Relaxed structures: amorphous B70H30 at 2.133 g/cm³

A learned potential made each cell by melting and quenching, and DFT then relaxed it at 0 K.

A cell of the glass, at a fixed density (B88H38), relaxed in r2SCAN+rVV10:
126
Lattice="9.1672 0 0 0 9.1672 0 0 0 9.1672" pbc="T T T"
B 8.524 6.227 0.025
B 1.354 1.193 0.203
H 8.513 0.586 0.273
B 7.173 2.41 0.308
B 6.8 6.558 0.355
H 5.672 0.521 0.501
B 2.522 6.511 0.513
B 2.216 2.476 0.653
B 1.757 7.94 0.812
H 3.821 0.855 0.866
B 7.367 3.89 1.037
H 4.239 8.127 0.985
B 8.153 8.679 0.991
B 8.668 2.781 1.141
B 0.666 6.399 1.085
B 8.021 1.233 1.194
B 6.273 1.292 1.159
B 1.876 5.114 1.154
H 4.893 3.308 1.327
H 4.429 5.186 1.445
H 6.342 6.767 1.419
B 5.954 2.952 1.634
B 3.367 7.604 1.571
B 0.313 7.989 1.681
B 3.459 5.729 1.836
H 7.108 8.282 1.812
B 1.447 1.517 2.039
B 7.22 0.281 2.256
H 3.765 2.36 2.312
B 1.645 8.942 2.268
B 2.656 2.709 2.361
B 8.512 3.923 2.405
H 4.655 1.073 2.527
B 6.732 4.279 2.511
B 0.612 5.084 2.509
B 2.401 4.538 2.62
H 6.221 5.334 2.602
B 8.979 2.017 2.676
B 5.734 1.463 2.752
H 7.792 6.642 2.76
B 8.966 6.769 2.82
B 3.998 6.98 3.032
H 5.174 6.981 3.114
B 3.17 8.466 3.116
H 3.824 0.233 3.347
B 0.243 8.466 3.263
B 8.321 0.68 3.643
B 1.489 2.031 3.596
B 5.942 3.104 3.616
B 6.579 0.218 3.766
H 6.011 8.371 3.824
B 2.484 3.371 3.898
H 4.996 3.718 3.943
B 7.535 3.879 3.913
B 3.208 5.705 3.913
B 1.661 4.832 4.039
B 1.773 8.523 4.058
B 0.315 5.78 4.159
B 5.811 1.543 4.45
H 3.497 3.175 4.438
H 7.152 5.073 4.405
H 6.718 6.922 4.439
B 3.09 7.373 4.448
H 4.044 5.151 4.539
B 0.496 7.388 4.576
B 1.742 0.883 4.829
B 1.158 3.264 4.87
B 0.256 9.134 4.876
B 6.95 2.669 5.035
B 8.292 5.012 4.971
B 1.802 6.258 4.959
B 7.414 0.942 5.08
H 4.84 1.376 5.092
B 8.701 3.355 5.052
H 3.118 0.973 5.169
H 3.678 7.636 5.429
B 6.983 7.216 5.542
H 4.059 3.373 6.021
B 8.621 7.625 6.007
H 5.102 5.829 6.086
H 1.847 6.1 6.114
H 4.953 8.546 6.073
B 7.395 8.81 6.125
B 7.956 2.378 6.312
B 1.06 1.193 6.41
B 2.775 1.205 6.385
B 1.571 2.953 6.444
B 7.914 5.993 6.36
H 1.878 8.023 6.401
H 5.426 3.343 6.537
B 8.122 4.222 6.458
B 5.908 8.087 6.554
B 6.599 3.293 6.682
B 5.997 6.3 6.722
B 3.3 2.873 6.777
B 1.874 8.989 7.033
H 2.837 5.144 7.098
H 5.131 1.512 7.388
B 6.885 4.863 7.398
B 0.143 2.168 7.467
B 2.405 4.118 7.471
B 8.504 8.572 7.472
B 3.995 1.62 7.611
H 1.062 6.846 7.643
B 9.054 6.878 7.571
H 4.01 8.312 7.737
B 6.87 8.885 7.695
B 3.339 0.075 7.765
B 7.244 2.183 7.847
B 0.705 3.861 7.782
B 8.578 5.151 7.844
B 0.555 0.457 7.88
H 6.625 0.912 7.98
B 5.962 7.474 8.252
B 5.823 5.68 8.412
B 3.421 3.062 8.554
H 4.734 5.301 8.605
H 2.936 6.464 8.572
B 1.933 8.993 8.716
B 7.694 7.838 8.811
H 4.413 3.536 8.948
H 5.043 7.851 8.857
B 3.165 1.153 9.112
B 0.631 2.813 9.139
B 1.887 3.972 9.113
B 7.298 5.036 9.066

A cell of the glass, at a fixed density (B88H38), relaxed in r2SCAN+rVV10:
126
Lattice="9.1672 0 0 0 9.1672 0 0 0 9.1672" pbc="T T T"
H 7.057 0.154 0.044
H 5.141 8.838 0.09
H 8.061 4.387 0.176
B 3.843 6.675 0.189
H 4.399 1.555 0.298
B 1.497 4.911 0.299
B 2.392 0.292 0.574
B 9.082 1.673 0.678
H 6.695 1.875 0.744
B 2.895 4.031 0.745
B 9.087 7.897 0.661
H 6.672 7.734 0.827
H 0.476 4.876 0.886
B 4.357 5.065 0.947
B 4.457 8.139 0.861
H 8.623 6.871 1.008
H 8.603 2.653 1.115
H 2.692 2.888 1.242
B 2.8 5.66 1.202
H 6.056 6.355 1.315
B 3.735 0.422 1.517
B 1.209 1.047 1.524
B 8.957 0.185 1.592
B 1.296 8.486 1.565
B 5.44 4.187 1.84
B 5.975 7.569 1.774
H 6.582 0.687 2.001
H 7.853 5.135 1.961
H 7.147 2.45 2.161
B 5.502 5.834 2.323
B 2.823 3.189 2.471
B 4.68 8.571 2.456
H 8.4 0.34 2.601
B 6.884 4.852 2.573
H 8.228 7.355 2.724
H 1.002 1.036 2.775
B 3.569 1.593 2.768
B 6.5 3.205 2.766
H 0.265 3.63 2.758
H 0.193 5.903 2.788
B 2.751 6.15 2.833
B 6.272 9.029 2.768
B 1.904 1.895 3.007
B 4.5 3.07 3.002
B 1.945 7.716 2.96
B 7.181 7.56 3.164
B 3.619 7.641 3.345
B 1.249 3.44 3.387
B 1.093 6.263 3.448
B 6.349 6.036 3.791
H 6.886 2.819 3.882
B 4.492 6.195 3.862
B 5.311 0.181 4.131
B 7.056 4.183 4.142
B 1.916 4.889 4.112
B 4.462 1.706 4.239
H 0.013 8.405 4.338
B 6.962 8.87 4.278
H 8.204 4.178 4.381
B 3.587 4.885 4.416
B 0.964 7.735 4.373
B 2.671 1.083 4.501
H 0.049 1.424 4.466
B 1.065 2.021 4.456
B 2.541 8.509 4.526
H 7.792 0.47 4.568
B 4.538 3.438 4.707
B 7.063 7.214 4.85
B 4.275 7.627 4.92
B 0.995 6.199 5.21
B 1.173 3.557 5.269
B 5.568 6.475 5.315
B 5.796 8.273 5.385
H 7.747 2.044 5.493
B 6.03 3.884 5.473
H 7.98 6.955 5.523
H 0.011 5.755 5.638
B 5.34 2.255 5.678
H 0.119 3.788 5.723
B 3.585 2.267 5.777
B 2.355 4.895 5.775
B 1.609 7.694 5.919
B 1.85 2.022 5.951
B 6.932 2.585 6.149
B 3.943 4.29 6.094
H 3.343 8.973 6.239
B 3.287 7.669 6.259
H 7.981 0.224 6.376
H 8.045 4.875 6.431
B 5.546 5.265 6.497
H 6.307 8.576 6.504
B 2.468 3.482 6.721
B 2.221 6.329 6.761
B 7.102 4.337 6.864
B 4.447 1.521 7.048
B 1.098 1.093 7.134
B 5.423 0.066 7.157
B 8.762 0.231 7.242
B 1.036 8.567 7.193
B 3.744 9.126 7.378
B 6.056 1.698 7.516
H 0.247 5.108 7.469
B 7.475 2.712 7.698
H 8.747 2.772 7.703
B 3.684 6.598 7.678
H 8.368 6.997 7.734
B 1.376 5.074 7.771
H 6.399 0.433 7.933
B 4.506 5.089 7.858
H 5.74 7.467 7.989
B 2.253 0.285 8.132
B 6.223 5.272 8.057
B 8.991 1.609 8.197
B 8.932 7.949 8.161
B 4.706 8.015 8.25
B 3.755 3.657 8.286
B 2.056 3.443 8.51
H 6.639 6.29 8.497
B 4.758 2.311 8.574
B 7.154 4.046 8.687
B 1.458 1.822 8.846
B 2.161 6.454 8.771
B 1.432 7.94 8.923
B 6.398 2.552 9.031
B 8.225 0.162 9.082
B 5.445 4.015 9.132

A cell of the glass, at a fixed density (B88H38), relaxed in r2SCAN+rVV10:
126
Lattice="9.1672 0 0 0 9.1672 0 0 0 9.1672" pbc="T T T"
B 3.887 5.608 0.007
B 1.705 1.62 0.137
B 5.892 2.304 0.218
B 3.511 3.988 0.224
B 8.636 5.805 0.415
H 3.133 6.401 0.426
B 5.63 8.357 0.557
B 6.622 0.625 0.726
B 0.062 1.947 0.671
H 2.437 3.896 0.668
B 0.596 7.064 0.678
B 0.808 0.417 0.833
H 2.612 1.862 0.831
B 6.65 6.964 0.817
B 4.67 3.086 0.997
B 6.345 3.776 0.96
H 0.085 4.81 0.978
B 8.259 0.142 1.14
B 4.864 4.758 1.119
B 8.23 7.537 1.18
H 1.546 6.52 1.296
H 3.487 8.204 1.261
H 4.259 2.53 1.943
B 5.64 0.089 2.043
B 8.886 2.836 2.065
B 5.652 7.515 2.14
B 8.773 4.598 2.178
H 4.79 5.102 2.23
H 4.72 0.721 2.315
H 1.995 3.751 2.335
B 1.449 7.367 2.308
B 2.92 8.156 2.272
B 1.416 9.064 2.29
B 7.245 0.675 2.371
B 7.226 3.787 2.362
H 4.758 6.855 2.431
B 7.237 6.973 2.453
H 3.315 1.439 2.633
H 3.257 5.674 2.701
B 8.199 8.389 2.715
B 0.929 3.707 2.837
B 7.667 2.126 3.015
B 7.711 5.511 3.041
B 2.766 0.397 3.134
B 2.752 6.644 3.129
H 5.617 2.291 3.163
B 6.604 8.441 3.201
B 0.422 8.281 3.634
B 0.236 5.217 3.705
B 1.132 0.83 3.82
B 0.232 2.293 3.753
H 2.492 2.752 3.804
B 6.478 3.026 3.781
H 4.225 3.831 3.778
B 1.136 6.573 3.752
B 3.203 1.867 3.883
H 5.47 5.305 3.908
B 4.773 2.819 4.023
B 6.483 4.71 3.963
B 3.443 8.072 4.046
H 4.595 8.066 4.18
B 0.976 3.85 4.537
B 7.735 2.253 4.703
B 2.731 0.502 4.813
B 7.633 5.571 4.789
B 2.517 6.682 4.8
B 6.699 8.641 4.797
H 2.068 3.923 4.995
B 4.266 1.522 5.1
B 1.038 7.505 5.143
H 7.862 9.044 5.162
B 1.095 9.161 5.347
B 9.029 4.736 5.374
H 2.906 5.785 5.449
B 5.528 0.521 5.545
B 7.222 0.97 5.531
B 8.967 3.016 5.513
B 7.368 3.941 5.464
H 4.729 5.214 5.504
B 6.876 6.981 5.469
H 5.463 6.803 5.558
B 2.528 8.185 5.613
H 0.241 6.895 5.93
H 4.005 2.622 5.981
B 5.687 7.986 5.971
H 0.575 5.239 6.149
B 4.981 4.908 6.607
H 2.917 8.098 6.702
H 2.58 1.889 6.844
B 0.534 0.445 6.875
B 6.326 1.077 6.925
B 0.137 2.19 6.925
B 4.634 3.307 6.901
B 6.388 3.919 6.856
H 2.581 4.558 7.137
B 7.438 6.99 7.083
B 5.116 9.095 7.055
B 8.051 0.931 7.228
B 9.125 7.072 7.164
H 4.042 7.053 7.296
H 5.668 8.014 7.321
H 8.588 4.638 7.423
B 1.666 1.634 7.519
H 4.092 0.1 7.557
B 6.305 5.638 7.581
B 5.814 2.53 7.656
B 3.625 4.564 7.692
B 4.586 6.118 7.722
B 8.288 8.427 7.692
B 8.322 5.673 7.866
H 1.714 5.612 8.161
B 8.36 2.384 8.333
B 1.768 0.133 8.42
B 6.941 1.482 8.407
H 3.722 1.617 8.425
B 0.789 2.797 8.435
B 0.806 6.298 8.394
B 0.655 8.058 8.376
B 4.293 2.615 8.533
B 7.017 3.345 8.543
H 2.837 8.794 8.522
H 0.989 3.942 8.566
B 6.997 5.129 9.103
B 5.566 5.953 9.136
H 4.658 8.363 9.085
B 7.316 8.368 9.141
